Relaxed structures: Pm-3m YB6(110) on Pnma PdGe(111)

4 cells of YB6(110) on 2 of PdGe(111), with [1-11] along [01-1]; the film is strained by +4.4% and −4.3% in the plane and +0.5% along its normal. The learned potential PET-MAD placed the film on the substrate, for up to three pairs of terminations. DFT then relaxed up to 6 Å on each side of the interface, with the rest of the substrate held and the rest of the film rigid, and the same atoms of each slab alone.

The interface (96 B, 40 Ge, 40 Pd and 16 Y atoms), relaxed in r2SCAN+rVV10:
192
Lattice="-1.8327 6.9804 0 -13.509 0 0 0 0 38.4" pbc="T T F"
Ge -9.4 2.55 7.231
Ge -2.645 2.55 7.231
Ge -11.225 5.892 7.404
Ge -4.471 5.892 7.404
Ge -13.858 6.793 7.502
Ge -7.104 6.793 7.502
Pd -7.651 0.725 7.565
Pd -0.896 0.725 7.565
Pd -8.672 4.901 7.81
Pd -1.918 4.901 7.81
Ge -13.528 3.201 7.867
Ge -6.773 3.201 7.867
Pd -11.183 3.682 8.701
Pd -4.429 3.682 8.701
Pd -10.235 0.93 9.05
Pd -3.481 0.93 9.05
Ge -7.758 1.35 9.884
Ge -1.004 1.35 9.884
Pd -14.511 6.567 10.095
Pd -7.756 6.567 10.095
Ge -9.327 4.626 10.181
Ge -2.572 4.626 10.181
Ge -12.051 5.665 10.169
Ge -5.297 5.665 10.169
Pd -13.628 3.753 10.455
Pd -6.873 3.753 10.455
Ge -11.798 2.023 10.587
Ge -5.044 2.023 10.587
Pd -9.356 2.427 11.473
Pd -2.601 2.427 11.473
Pd -10.241 6.602 11.736
Pd -3.486 6.602 11.736
Ge -12.703 0.04 12.555
Ge -5.949 0.04 12.555
Pd -12.692 5.291 12.767
Pd -5.938 5.291 12.767
Ge -14.263 3.362 12.909
Ge -7.508 3.362 12.909
Ge -10.242 4.392 12.965
Ge -3.488 4.392 12.965
Pd -11.813 2.462 13.107
Pd -5.058 2.462 13.107
Ge -9.969 0.733 13.319
Ge -3.215 0.733 13.319
Pd -7.519 1.145 14.143
Pd -0.765 1.145 14.143
Pd -8.383 5.317 14.415
Pd -1.625 5.288 14.425
Ge -12.707 5.694 15.278
Ge -5.905 5.696 15.262
Pd -4.077 3.936 15.451
Pd -10.848 3.983 15.502
Ge -5.651 2.042 15.624
Ge -12.436 2.074 15.663
Ge -8.4 3.111 15.659
Ge -1.641 3.091 15.725
Pd -3.194 1.113 15.818
Pd -9.936 1.162 15.828
Ge -9.962 6.402 15.995
Ge -3.183 6.366 15.995
Pd -14.281 6.837 16.803
Pd -7.52 6.8 16.819
Pd -6.567 4.048 17.141
Pd -13.335 3.996 17.231
Ge -4.063 4.241 17.965
Ge -10.823 4.477 17.997
Pd -2.222 2.599 18.151
Pd -8.983 2.774 18.204
Ge -10.675 0.83 18.274
Ge -6.594 1.786 18.264
Ge -3.747 0.619 18.38
Pd -3.16 6.66 18.449
Ge -13.404 1.678 18.542
Pd -10.061 6.955 18.464
Ge -8.153 5.172 18.732
Ge -1.392 4.825 19.165
Pd -12.387 5.642 19.465
Pd -4.786 2.466 19.716
Pd -5.334 5.488 19.683
Pd -11.238 2.713 19.796
B -9.178 2.149 20.434
B -4.801 0.23 20.533
B -9.666 0.597 20.475
B -3.063 5.621 20.487
B -7.39 5.77 20.54
B -13.28 2.32 20.59
B -13.079 3.924 20.619
B -3.678 4.145 20.691
Y -7.262 0.499 21.647
B -8.557 3.132 21.655
B -7.865 4.738 21.746
B -11.742 6.492 21.723
B -2.675 6.658 21.727
B -13.663 1.259 21.778
B -4.561 1.322 21.753
B -3.954 2.984 21.811
B -12.471 4.918 21.784
Y -1.524 4.06 22.428
B -5.522 2.618 22.608
B -7.062 3.364 22.56
B -9.357 4.433 22.586
B -10.887 5.197 22.59
Y -5.356 5.815 22.631
B -1.649 0.965 22.65
B -3.161 1.705 22.705
B -13.186 6.219 22.713
B -14.712 6.922 22.655
Y -11.112 2.121 22.795
B -13.693 1.214 23.54
B -4.679 1.353 23.511
B -4.082 2.957 23.542
B -8.554 3.107 23.46
B -7.854 4.663 23.498
B -12.339 4.893 23.52
B -11.682 6.484 23.512
B -2.692 6.625 23.513
B -5.023 0.322 24.719
B -9.499 0.504 24.736
B -8.866 2.097 24.715
B -13.337 2.248 24.736
B -12.677 3.85 24.73
B -3.717 3.996 24.738
B -3.034 5.583 24.719
B -7.505 5.704 24.727
B -6.505 0.042 25.581
B -8.016 0.812 25.594
B -10.342 1.796 25.606
B -11.849 2.551 25.612
B -14.175 3.545 25.581
B -2.191 4.287 25.581
Y -10.145 4.843 25.645
B -4.509 5.287 25.61
B -6.018 6.031 25.614
Y -13.977 6.558 25.642
Y -2.413 1.296 25.677
Y -6.318 3.055 25.654
B -5.021 0.349 26.472
B -9.503 0.509 26.472
B -8.857 2.094 26.472
B -13.338 2.254 26.472
B -12.692 3.84 26.472
B -3.664 3.999 26.472
B -3.018 5.585 26.472
B -7.5 5.744 26.472
B -13.712 1.241 27.676
B -4.697 1.386 27.673
B -4.038 2.986 27.676
B -8.532 3.131 27.673
B -7.873 4.731 27.676
B -12.368 4.876 27.673
B -11.709 6.476 27.676
B -2.694 6.621 27.673
Y -7.115 0.247 28.501
B -1.714 0.932 28.49
B -3.223 1.686 28.508
Y -10.95 1.993 28.501
B -5.549 2.677 28.49
B -7.058 3.431 28.508
Y -1.277 3.738 28.501
B -9.384 4.422 28.49
B -10.893 5.176 28.508
Y -5.112 5.483 28.501
B -13.22 6.167 28.49
B -14.729 6.921 28.508
B -13.732 1.258 29.424
B -4.721 1.382 29.42
B -4.059 3.003 29.424
B -8.557 3.127 29.42
B -7.894 4.748 29.424
B -12.392 4.872 29.42
B -11.729 6.493 29.424
B -2.719 6.618 29.42
B -5.082 0.405 30.721
B -9.623 0.517 30.724
B -8.917 2.15 30.721
B -13.459 2.262 30.724
B -12.753 3.895 30.721
B -3.785 4.007 30.724
B -3.079 5.64 30.721
B -7.62 5.752 30.724
Y -2.488 1.296 30.962
Y -6.323 3.042 30.962
Y -10.159 4.787 30.962
Y -13.994 6.532 30.962
B -6.665 0.098 31.204
B -8.035 0.808 31.185
B -10.5 1.843 31.204
B -11.87 2.553 31.185
B -14.335 3.588 31.204
B -2.197 4.298 31.185
B -4.662 5.333 31.204
B -6.032 6.043 31.185

The strained slab of Pm-3m YB6(110) alone (96 B and 16 Y atoms), relaxed in r2SCAN+rVV10:
112
Lattice="-1.8327 6.9804 0 -13.509 0 0 0 0 24" pbc="T T F"
B -5.024 0.285 6.737
B -9.378 0.646 6.738
B -8.859 2.03 6.737
B -13.213 2.391 6.737
B -12.695 3.775 6.737
B -3.539 4.136 6.737
B -3.021 5.521 6.737
B -7.375 5.881 6.737
B -13.644 1.256 7.738
B -4.626 1.435 7.735
B -3.97 3.001 7.738
B -8.461 3.18 7.736
B -7.806 4.746 7.738
B -12.297 4.925 7.736
B -11.642 6.492 7.738
B -2.623 6.67 7.736
Y -7.194 0.457 8.32
Y -11.029 2.202 8.319
Y -1.356 3.947 8.32
Y -5.191 5.692 8.32
B -1.628 0.977 8.643
B -5.463 2.722 8.642
B -9.299 4.467 8.642
B -13.134 6.212 8.643
B -3.148 1.717 8.655
B -6.984 3.462 8.655
B -10.819 5.207 8.656
B -14.655 6.952 8.656
B -13.655 1.273 9.507
B -4.648 1.43 9.505
B -3.982 3.019 9.507
B -8.483 3.175 9.505
B -7.817 4.764 9.507
B -12.318 4.921 9.505
B -11.652 6.509 9.507
B -2.645 6.666 9.505
B -5.026 0.415 10.722
B -9.512 0.571 10.722
B -8.861 2.16 10.722
B -13.348 2.316 10.722
B -12.696 3.905 10.722
B -3.674 4.061 10.722
B -3.023 5.65 10.722
B -7.51 5.806 10.722
B -6.517 0.121 11.586
B -8.032 0.874 11.606
Y -2.507 1.424 11.631
B -10.353 1.866 11.586
B -11.867 2.619 11.605
Y -6.342 3.169 11.631
B -14.188 3.611 11.586
B -2.194 4.364 11.605
Y -10.179 4.916 11.63
B -4.515 5.356 11.585
B -6.029 6.109 11.605
Y -14.013 6.66 11.631
B -5.037 0.419 12.465
B -9.519 0.579 12.465
B -8.873 2.165 12.465
B -13.354 2.324 12.465
B -12.708 3.91 12.465
B -3.681 4.069 12.465
B -3.035 5.655 12.465
B -7.516 5.814 12.465
B -13.728 1.311 13.669
B -4.713 1.456 13.666
B -4.054 3.056 13.669
B -8.549 3.201 13.666
B -7.89 4.801 13.669
B -12.384 4.946 13.666
B -11.725 6.546 13.669
B -2.71 6.691 13.666
B -12.912 0.011 14.501
Y -7.132 0.318 14.494
B -1.73 1.002 14.483
B -3.239 1.756 14.501
Y -10.967 2.063 14.494
B -5.565 2.747 14.483
B -7.074 3.501 14.501
Y -1.293 3.808 14.494
B -9.401 4.492 14.483
B -10.91 5.246 14.501
Y -5.129 5.553 14.494
B -13.236 6.238 14.483
B -13.748 1.328 15.417
B -4.738 1.452 15.413
B -4.075 3.073 15.417
B -8.573 3.197 15.413
B -7.91 4.818 15.417
B -12.409 4.943 15.413
B -11.746 6.563 15.417
B -2.735 6.688 15.413
B -5.098 0.475 16.714
B -9.639 0.587 16.717
B -8.934 2.22 16.714
B -13.475 2.332 16.717
B -12.769 3.965 16.714
B -3.801 4.077 16.717
B -3.095 5.71 16.714
B -7.637 5.822 16.717
Y -2.504 1.367 16.955
Y -6.34 3.112 16.955
Y -10.175 4.857 16.955
Y -14.011 6.602 16.955
B -6.681 0.168 17.197
B -8.051 0.878 17.178
B -10.517 1.913 17.197
B -11.886 2.623 17.178
B -14.352 3.658 17.197
B -2.213 4.368 17.178
B -4.678 5.403 17.197
B -6.048 6.114 17.178

The interface (96 B, 40 Ge, 40 Pd and 16 Y atoms), relaxed in r2SCAN+rVV10:
192
Lattice="-1.8327 6.9804 0 -13.509 0 0 0 0 38.4" pbc="T T F"
Pd -10.089 0.651 7.191
Pd -3.334 0.651 7.191
Ge -7.703 1.217 7.47
Ge -0.948 1.217 7.47
Ge -9.427 4.598 7.807
Ge -2.673 4.598 7.807
Ge -11.973 5.316 7.768
Ge -5.219 5.316 7.768
Pd -14.476 6.42 7.899
Pd -7.721 6.42 7.899
Pd -13.69 3.592 8.115
Pd -6.935 3.592 8.115
Ge -11.83 1.942 8.281
Ge -5.076 1.942 8.281
Pd -9.331 2.433 9.179
Pd -2.577 2.433 9.179
Pd -10.219 6.622 9.455
Pd -3.465 6.622 9.455
Ge -12.711 0.045 10.238
Ge -5.956 0.045 10.238
Pd -12.687 5.29 10.416
Pd -5.932 5.29 10.416
Ge -14.235 3.355 10.568
Ge -7.481 3.355 10.568
Ge -10.241 4.388 10.574
Ge -3.486 4.388 10.574
Pd -11.807 2.452 10.812
Pd -5.052 2.452 10.812
Ge -9.974 0.717 10.983
Ge -3.22 0.717 10.983
Pd -7.523 1.149 11.838
Pd -0.768 1.149 11.838
Pd -8.399 5.316 12.102
Pd -1.644 5.316 12.102
Ge -12.703 5.728 12.925
Ge -5.949 5.728 12.925
Pd -10.86 3.999 13.138
Pd -4.105 3.999 13.138
Ge -12.43 2.069 13.28
Ge -5.676 2.069 13.28
Ge -8.41 3.099 13.336
Ge -1.655 3.099 13.336
Pd -9.98 1.17 13.478
Pd -3.226 1.17 13.478
Ge -9.969 6.421 13.69
Ge -3.215 6.421 13.69
Pd -14.258 6.832 14.52
Pd -7.496 6.843 14.52
Pd -6.521 4.01 14.785
Pd -13.339 4.051 14.782
Ge -10.882 4.439 15.651
Ge -4.107 4.477 15.68
Pd -9.024 2.672 15.754
Pd -2.284 2.728 15.926
Ge -10.604 0.792 16.005
Ge -13.343 1.83 16.016
Ge -6.588 1.797 16.017
Ge -3.83 0.74 16.099
Pd -3.248 6.89 16.144
Pd -9.955 6.816 16.212
Ge -8.053 5.115 16.312
Ge -1.428 5.167 16.399
Pd -12.502 5.577 17.161
Pd -5.615 5.55 17.395
Pd -11.514 2.744 17.521
Pd -4.807 2.725 17.491
Ge -9.051 3.018 18.208
Ge -2.308 3.205 18.44
Pd -0.54 1.501 18.491
Pd -7.289 1.427 18.561
Pd -8.21 5.519 18.681
Ge -4.971 0.511 18.757
Pd -14.951 5.764 18.825
Ge -10.618 6.459 18.835
Ge -11.427 0.583 18.864
Ge -13.182 3.902 19.01
Ge -6.389 3.767 19.209
Ge -2.296 0.004 19.394
Pd -3.975 4.371 19.731
Pd -10.199 4.146 19.925
B -0.176 0.646 20.507
B -8.221 2.605 20.518
B -4.066 0.806 20.605
B -3.903 2.382 20.749
B -7.98 4.225 20.672
B -11.469 5.858 20.696
B -2.601 6.118 20.715
B -12.239 4.449 20.751
B -13.198 1.709 21.747
B -8.604 1.56 21.763
B -7.413 5.261 21.833
B -6.572 6.793 21.807
B -11.117 6.961 21.84
B -12.581 3.34 21.886
B -3.564 3.453 21.915
B -2.856 5.042 21.907
Y -13.8 6.094 22.116
B -10.148 1.296 22.633
B -11.706 1.993 22.648
B -7.82 0.329 22.719
Y -2.266 0.713 22.664
Y -6.248 2.702 22.694
B -14.039 2.956 22.73
B -5.88 5.474 22.735
B -8.118 6.601 22.697
B -2.04 3.742 22.753
Y -10.063 4.428 22.803
B -4.353 4.753 22.812
B -9.317 0.018 23.595
B -8.704 1.622 23.553
B -13.177 1.653 23.558
B -12.537 3.239 23.617
B -7.367 5.278 23.613
B -6.641 6.818 23.584
B -3.515 3.471 23.657
B -2.855 5.039 23.657
B -13.507 0.658 24.802
B -4.472 0.84 24.815
B -3.838 2.434 24.84
B -8.352 2.622 24.794
B -7.699 4.226 24.82
B -12.176 4.314 24.812
B -11.518 5.939 24.802
B -2.498 6.068 24.842
B -1.488 0.395 25.686
B -3 1.142 25.699
Y -10.949 1.631 25.672
B -5.331 2.132 25.67
B -6.845 2.899 25.664
Y -1.271 3.386 25.7
B -9.171 3.889 25.691
B -10.68 4.638 25.689
Y -5.091 5.126 25.715
B -12.999 5.622 25.673
B -14.512 6.375 25.696
Y -8.906 6.882 25.718
B -13.516 0.693 26.56
B -4.489 0.852 26.559
B -3.843 2.438 26.56
B -8.324 2.597 26.559
B -7.678 4.183 26.56
B -12.159 4.342 26.559
B -11.513 5.928 26.56
B -2.486 6.087 26.559
B -8.697 1.584 27.764
B -13.192 1.729 27.76
B -12.533 3.329 27.764
B -3.518 3.474 27.76
B -2.859 5.075 27.764
B -7.353 5.219 27.76
B -6.695 6.82 27.764
B -11.189 6.964 27.76
B -7.882 0.284 28.595
Y -2.101 0.591 28.588
B -10.208 1.275 28.578
B -11.717 2.029 28.595
Y -5.936 2.336 28.588
B -14.044 3.02 28.578
B -2.044 3.774 28.595
Y -9.772 4.081 28.588
B -4.37 4.766 28.578
B -5.879 5.519 28.595
Y -13.607 5.826 28.588
B -8.206 6.511 28.578
B -8.718 1.601 29.512
B -13.216 1.726 29.508
B -12.554 3.346 29.512
B -3.543 3.471 29.508
B -2.88 5.091 29.512
B -7.378 5.216 29.508
B -6.715 6.836 29.512
B -11.214 6.961 29.508
B -13.577 0.748 30.808
B -4.609 0.86 30.811
B -3.903 2.493 30.808
B -8.444 2.605 30.811
B -7.739 4.238 30.808
B -12.28 4.35 30.811
B -11.574 5.983 30.808
B -2.606 6.095 30.811
Y -10.983 1.64 31.049
Y -1.309 3.385 31.049
Y -5.145 5.13 31.049
Y -8.98 6.875 31.049
B -1.651 0.441 31.291
B -3.021 1.151 31.272
B -5.486 2.186 31.291
B -6.856 2.897 31.272
B -9.321 3.931 31.291
B -10.691 4.642 31.272
B -13.157 5.676 31.291
B -14.527 6.387 31.272

The interface (96 B, 40 Ge, 40 Pd and 16 Y atoms), relaxed in r2SCAN+rVV10:
192
Lattice="-1.8327 6.9804 0 -13.509 0 0 0 0 38.4" pbc="T T F"
Ge -9.4 2.55 6.992
Ge -2.645 2.55 6.992
Ge -11.225 5.892 7.165
Ge -4.471 5.892 7.165
Pd -7.651 0.725 7.326
Pd -0.896 0.725 7.326
Ge -13.858 6.793 7.263
Ge -7.104 6.793 7.263
Ge -13.528 3.201 7.627
Ge -6.773 3.201 7.627
Pd -8.672 4.901 7.571
Pd -1.918 4.901 7.571
Pd -11.183 3.682 8.462
Pd -4.429 3.682 8.462
Pd -10.235 0.93 8.811
Pd -3.481 0.93 8.811
Ge -7.758 1.35 9.645
Ge -1.004 1.35 9.645
Ge -9.327 4.626 9.942
Ge -2.572 4.626 9.942
Ge -12.051 5.665 9.93
Ge -5.297 5.665 9.93
Pd -14.511 6.567 9.855
Pd -7.756 6.567 9.855
Pd -13.628 3.753 10.216
Pd -6.873 3.753 10.216
Ge -11.798 2.023 10.348
Ge -5.044 2.023 10.348
Pd -9.356 2.427 11.234
Pd -2.601 2.427 11.234
Pd -10.241 6.602 11.497
Pd -3.486 6.602 11.497
Ge -12.703 0.04 12.316
Ge -5.949 0.04 12.316
Pd -12.692 5.291 12.528
Pd -5.938 5.291 12.528
Ge -14.263 3.362 12.67
Ge -7.508 3.362 12.67
Ge -10.242 4.392 12.726
Ge -3.488 4.392 12.726
Pd -11.813 2.462 12.868
Pd -5.058 2.462 12.868
Ge -9.969 0.733 13.08
Ge -3.215 0.733 13.08
Pd -7.519 1.145 13.904
Pd -0.765 1.145 13.904
Pd -8.365 5.312 14.176
Pd -1.671 5.324 14.23
Ge -5.902 5.738 15.018
Ge -12.73 5.722 15.05
Pd -10.879 3.978 15.17
Pd -4.106 4 15.287
Ge -12.434 2.019 15.426
Ge -5.677 2.068 15.412
Ge -1.662 3.121 15.449
Pd -3.179 1.187 15.522
Ge -8.436 3.112 15.451
Pd -9.955 1.15 15.589
Ge -9.946 6.387 15.729
Ge -3.178 6.406 15.956
Pd -7.452 6.833 16.635
Pd -14.28 6.801 16.695
Pd -13.35 3.97 16.851
Pd -6.589 4.078 16.888
Ge -10.841 4.482 17.654
Ge -4.192 4.402 17.849
Ge -3.586 0.741 17.921
Pd -9.004 2.777 17.92
Pd -2.218 2.792 18.022
Ge -10.635 0.91 18.131
Ge -13.332 1.771 18.13
Ge -6.707 1.802 18.106
Pd -10.098 6.911 18.141
Ge -8.228 5.163 18.448
Pd -3.176 6.792 18.585
Pd -12.572 5.6 18.973
Ge -1.475 4.959 19.105
Pd -5.862 5.735 19.236
Pd -4.74 2.331 19.384
Pd -11.54 2.853 19.468
B -2.254 0.019 20.871
B -12.27 4.626 20.946
B -13.692 5.39 20.912
B -2.622 6.376 20.936
B -8.537 2.882 21.036
B -9.95 3.597 21.006
B -6.111 1.79 21.115
Y -0.567 2.127 21.07
Y -10.204 0.694 21.161
B -4.746 1.028 21.154
Y -4.348 4.285 21.254
Y -8.281 5.848 21.263
B -3.115 1.34 21.449
B -5.648 6.656 21.428
B -7.705 1.539 21.543
B -1.766 4.991 21.462
B -7 3.154 21.61
B -11.499 3.27 21.632
B -14.623 6.626 21.602
B -10.776 4.884 21.672
B -2.825 2.338 22.795
B -2.124 3.974 22.764
B -5.963 5.778 22.85
B -12.482 0.612 22.906
B -8.017 0.557 22.875
B -11.837 2.259 22.886
B -6.653 4.159 22.883
B -10.469 5.889 22.933
Y -13.007 4.864 23.474
B -1.326 2.689 23.707
B -3.621 3.706 23.713
B -9.488 0.224 23.787
B -11.003 0.967 23.792
B -13.328 1.935 23.756
Y -9.269 3.253 23.793
B -5.143 4.478 23.773
B -7.459 5.492 23.78
B -8.982 6.252 23.812
Y -3.358 6.705 23.84
Y -5.517 1.608 23.864
B -8.012 0.56 24.632
B -11.846 2.281 24.622
B -2.812 2.407 24.568
B -2.133 4.01 24.555
B -6.632 4.197 24.635
B -5.962 5.796 24.602
B -12.487 0.69 24.651
B -10.469 5.939 24.664
B -3.167 1.43 25.832
B -7.671 1.583 25.835
B -6.997 3.179 25.848
B -11.507 3.317 25.83
B -1.819 5.037 25.81
B -14.68 6.641 25.844
B -5.654 6.806 25.832
B -10.837 4.907 25.85
B -2.34 0.119 26.711
B -4.666 1.114 26.709
B -6.176 1.864 26.711
B -8.501 2.86 26.709
B -10.011 3.61 26.711
B -12.336 4.605 26.709
B -13.846 5.355 26.711
B -2.663 6.35 26.709
Y -10.28 0.648 26.954
Y -14.115 2.394 26.954
Y -4.442 4.139 26.954
Y -8.277 5.884 26.954
B -3.187 1.41 27.573
B -7.661 1.57 27.574
B -7.022 3.155 27.573
B -11.497 3.315 27.574
B -10.857 4.9 27.573
B -1.823 5.06 27.574
B -14.693 6.645 27.573
B -5.659 6.805 27.574
B -8.022 0.534 28.763
B -12.511 0.704 28.762
B -11.858 2.28 28.763
B -2.838 2.45 28.762
B -2.184 4.024 28.763
B -6.673 4.195 28.762
B -6.02 5.77 28.763
B -10.509 5.94 28.762
B -9.506 0.252 29.625
B -11.029 0.989 29.626
B -13.342 1.997 29.625
B -1.355 2.734 29.626
B -3.668 3.743 29.625
B -5.191 4.48 29.626
B -7.503 5.488 29.625
B -9.026 6.225 29.626
Y -5.447 1.511 29.89
Y -9.282 3.256 29.89
Y -13.118 5.001 29.89
Y -3.444 6.746 29.89
B -8.019 0.514 30.536
B -12.521 0.728 30.537
B -11.854 2.259 30.536
B -2.847 2.473 30.537
B -2.181 4.004 30.536
B -6.683 4.218 30.537
B -6.016 5.749 30.536
B -10.518 5.963 30.537
B -3.275 1.31 31.499
B -7.604 1.684 31.497
B -7.11 3.055 31.499
B -11.44 3.429 31.497
B -10.946 4.8 31.499
B -1.766 5.174 31.497
B -14.781 6.545 31.499
B -5.602 6.919 31.497

The strained slab of Pm-3m YB6(110) alone (96 B and 16 Y atoms), relaxed in r2SCAN+rVV10:
112
Lattice="-1.8327 6.9804 0 -13.509 0 0 0 0 24" pbc="T T F"
B -2.103 0.088 6.793
B -4.546 1.146 6.793
B -5.939 1.833 6.793
B -8.381 2.891 6.793
B -9.774 3.579 6.792
B -12.217 4.636 6.794
B -13.609 5.324 6.793
B -2.543 6.381 6.794
Y -10.086 0.626 6.974
Y -13.921 2.371 6.974
Y -4.248 4.117 6.974
Y -8.083 5.862 6.974
B -2.967 1.444 7.212
B -7.517 1.533 7.207
B -6.802 3.189 7.212
B -11.352 3.278 7.208
B -10.638 4.934 7.212
B -1.679 5.023 7.208
B -14.473 6.679 7.213
B -5.514 6.768 7.207
B -7.836 0.569 8.553
B -12.329 0.665 8.556
B -11.671 2.314 8.553
B -2.655 2.41 8.556
B -1.998 4.059 8.553
B -6.491 4.155 8.556
B -5.833 5.805 8.553
B -10.326 5.9 8.556
B -9.323 0.237 9.47
B -10.843 1 9.473
Y -5.252 1.499 9.531
B -13.158 1.982 9.47
B -1.169 2.745 9.473
Y -9.088 3.245 9.53
B -3.485 3.727 9.47
B -5.005 4.49 9.473
Y -12.924 4.989 9.531
B -7.32 5.472 9.47
B -8.84 6.235 9.473
Y -3.249 6.734 9.532
B -7.837 0.551 10.308
B -12.333 0.685 10.309
B -11.672 2.296 10.308
B -2.66 2.43 10.309
B -1.998 4.041 10.308
B -6.495 4.175 10.309
B -5.834 5.786 10.308
B -10.33 5.92 10.309
B -3.003 1.422 11.535
B -7.503 1.563 11.534
B -6.839 3.168 11.535
B -11.339 3.308 11.534
B -10.674 4.913 11.535
B -1.665 5.053 11.534
B -14.51 6.658 11.535
B -5.501 6.798 11.534
B -2.173 0.125 12.407
B -4.498 1.12 12.405
B -6.008 1.87 12.407
B -8.334 2.865 12.405
B -9.844 3.615 12.407
B -12.169 4.61 12.405
B -13.679 5.36 12.407
B -2.496 6.355 12.405
Y -10.113 0.654 12.65
Y -13.948 2.399 12.65
Y -4.274 4.144 12.65
Y -8.11 5.889 12.65
B -3.019 1.415 13.269
B -7.494 1.575 13.27
B -6.855 3.16 13.269
B -11.329 3.32 13.27
B -10.69 4.905 13.269
B -1.656 5.065 13.27
B -14.526 6.65 13.269
B -5.491 6.811 13.27
B -7.855 0.54 14.459
B -12.344 0.71 14.458
B -11.691 2.285 14.459
B -2.671 2.455 14.458
B -2.017 4.03 14.459
B -6.506 4.2 14.458
B -5.852 5.775 14.459
B -10.341 5.945 14.458
B -9.339 0.258 15.321
B -10.861 0.995 15.323
B -13.174 2.003 15.321
B -1.188 2.74 15.323
B -3.501 3.748 15.321
B -5.023 4.485 15.323
B -7.336 5.493 15.321
B -8.859 6.23 15.323
Y -5.28 1.516 15.586
Y -9.115 3.261 15.586
Y -12.95 5.006 15.586
Y -3.277 6.752 15.586
B -7.852 0.519 16.232
B -12.354 0.733 16.233
B -11.687 2.264 16.232
B -2.68 2.478 16.233
B -2.013 4.009 16.232
B -6.515 4.224 16.233
B -5.849 5.754 16.232
B -10.351 5.969 16.233
B -3.108 1.315 17.195
B -7.437 1.689 17.194
B -6.943 3.06 17.195
B -11.273 3.434 17.194
B -10.778 4.806 17.195
B -1.599 5.179 17.194
B -14.614 6.551 17.195
B -5.434 6.924 17.194
